Relaxed surfaces of CaAgZn (Pnma)

Miller indices refer to the conventional cell with roughly a = 7.3 Å, b = 4.6 Å, c = 7.8 Å. A slab's termination, or an adsorbate's site, needn't be the most stable one. Unless it was free, the lattice is the bulk crystal's, which may come from another functional.

A (101) slab (8 Ag, 8 Ca and 8 Zn atoms), relaxed in r2SCAN:
24
Lattice="4.6297 0 0 0 10.6316 0 0 0 23.5645" pbc="T T F"
Ca 3.472 1.936 7.511
Ca 1.157 7.272 7.525
Zn 3.472 5.143 7.844
Ag 1.157 10.447 7.881
Ag 1.157 4.106 8.446
Zn 3.472 9.447 8.448
Ag 3.472 7.096 9.649
Zn 1.157 1.753 9.67
Zn 1.157 6.032 10.547
Ag 3.472 0.739 10.616
Ca 3.472 3.877 10.727
Ca 1.157 9.225 10.75
Ca 1.157 1.652 12.838
Ca 3.472 6.935 12.814
Ag 1.157 4.79 12.949
Zn 3.472 10.128 13.018
Zn 3.472 3.776 13.894
Ag 1.157 9.065 13.916
Ag 3.472 1.423 15.119
Zn 1.157 6.713 15.117
Zn 1.157 0.386 15.721
Ag 3.472 5.714 15.683
Ca 3.472 8.888 16.039
Ca 1.157 3.593 16.053

A (100) slab (8 Ag, 8 Ca and 8 Zn atoms), relaxed in r2SCAN with the first 8 atoms held:
24
Lattice="4.6297 0 0 0 7.6669 0 0 0 28.4039" pbc="T T F"
Zn 3.472 3.191 12.141
Ag 1.157 4.519 12.091
Ca 1.157 1.521 13.528
Ca 3.472 6.145 13.488
Ag 3.472 3.148 14.925
Zn 1.157 4.476 14.875
Zn 3.472 0.642 15.823
Ag 1.157 6.982 15.774
Ag 3.472 3.163 7.838
Zn 1.157 4.534 7.79
Zn 3.472 0.611 8.484
Ag 1.157 7.06 8.53
Ca 3.472 5.422 9.846
Ca 1.157 2.267 9.863
Ag 3.472 0.685 11.339
Zn 1.157 7.024 11.251
Ca 3.472 5.391 17.129
Ca 1.157 2.261 17.163
Zn 1.157 7.024 18.678
Ag 3.472 0.634 18.752
Zn 3.472 3.185 19.3
Ag 1.157 4.477 19.314
Ca 3.472 5.913 20.733
Ca 1.157 1.742 20.753

A (201) slab (16 Ag, 16 Ca and 16 Zn atoms), relaxed in r2SCAN:
48
Lattice="4.6297 0 0 0 17.011 0 0 0 28.127" pbc="T T F"
Ag 1.157 1.995 7.735
Ca 3.472 4.091 8.146
Zn 3.472 0.899 8.157
Ca 3.472 12.081 8.449
Ag 3.472 15.303 8.601
Zn 1.157 14.072 9.069
Zn 3.472 6.958 9.473
Ag 1.157 5.784 9.719
Ca 1.157 9.008 9.777
Zn 1.157 3.186 10.105
Ca 1.157 16.959 10.104
Ag 1.157 11.978 10.665
Ag 3.472 1.98 10.787
Zn 3.472 10.848 11.338
Ca 3.472 14.105 11.409
Ca 3.472 4.866 11.801
Ag 3.472 8.244 11.8
Zn 1.157 6.955 12.269
Zn 3.472 0.024 12.584
Ag 1.157 15.784 13.033
Ca 1.157 2.103 13.099
Zn 1.157 13.115 13.271
Ca 1.157 9.904 13.394
Ag 3.472 11.948 13.945
Ag 1.157 5.063 14.182
Ca 3.472 7.107 14.733
Zn 3.472 3.895 14.856
Ca 3.472 14.908 15.028
Ag 3.472 1.227 15.094
Zn 1.157 16.987 15.543
Zn 3.472 10.056 15.857
Ag 1.157 8.767 16.327
Ca 1.157 12.145 16.326
Ca 1.157 2.906 16.718
Zn 1.157 6.163 16.789
Ag 1.157 15.031 17.339
Ag 3.472 5.033 17.462
Ca 3.472 0.052 18.023
Zn 3.472 13.825 18.022
Ca 3.472 8.003 18.35
Ag 3.472 11.227 18.408
Zn 1.157 10.053 18.654
Zn 3.472 2.939 19.058
Ag 1.157 1.708 19.526
Ca 1.157 4.93 19.678
Ca 1.157 12.92 19.981
Zn 1.157 16.112 19.97
Ag 3.472 15.016 20.392

A (210) slab (16 Ag, 16 Ca and 16 Zn atoms), relaxed in r2SCAN:
48
Lattice="7.6669 0 0 0 11.8315 0 0 0 25.7713" pbc="T T F"
Ag 4.606 0.413 7.819
Ag 6.894 6.329 7.819
Ca 6.103 3.197 7.918
Ca 5.398 9.113 7.918
Zn 4.426 5.872 8.326
Zn 7.075 11.788 8.326
Zn 3.138 2.239 8.975
Zn 0.696 8.155 8.975
Ca 1.602 5.017 9.292
Ca 2.231 10.932 9.292
Ag 0.668 1.845 9.597
Ag 3.165 7.76 9.597
Ag 4.477 4.091 10.37
Ag 7.023 10.007 10.37
Ca 5.351 0.892 10.78
Ca 6.15 6.808 10.78
Zn 7.013 3.58 11.073
Zn 4.487 9.496 11.073
Zn 0.629 0.074 11.782
Zn 3.205 5.99 11.782
Ca 2.288 2.734 12.188
Ca 1.545 8.65 12.188
Ag 0.688 5.422 12.46
Ag 3.145 11.338 12.46
Ag 6.979 1.825 13.311
Ag 4.522 7.74 13.311
Ca 5.379 4.512 13.583
Ca 6.122 10.428 13.583
Zn 4.462 1.256 13.989
Zn 7.038 7.172 13.989
Zn 0.654 3.666 14.699
Zn 3.18 9.582 14.699
Ca 1.517 0.439 14.991
Ca 2.316 6.355 14.991
Ag 3.19 3.155 15.401
Ag 0.644 9.071 15.401
Ag 6.999 5.402 16.174
Ag 4.501 11.317 16.174
Ca 6.065 2.23 16.479
Ca 5.436 8.146 16.479
Zn 4.529 5.007 16.796
Zn 6.971 10.923 16.796
Zn 3.241 1.374 17.445
Zn 0.592 7.29 17.445
Ca 1.564 4.049 17.853
Ca 2.269 9.965 17.853
Ag 0.773 0.917 17.952
Ag 3.06 6.833 17.952
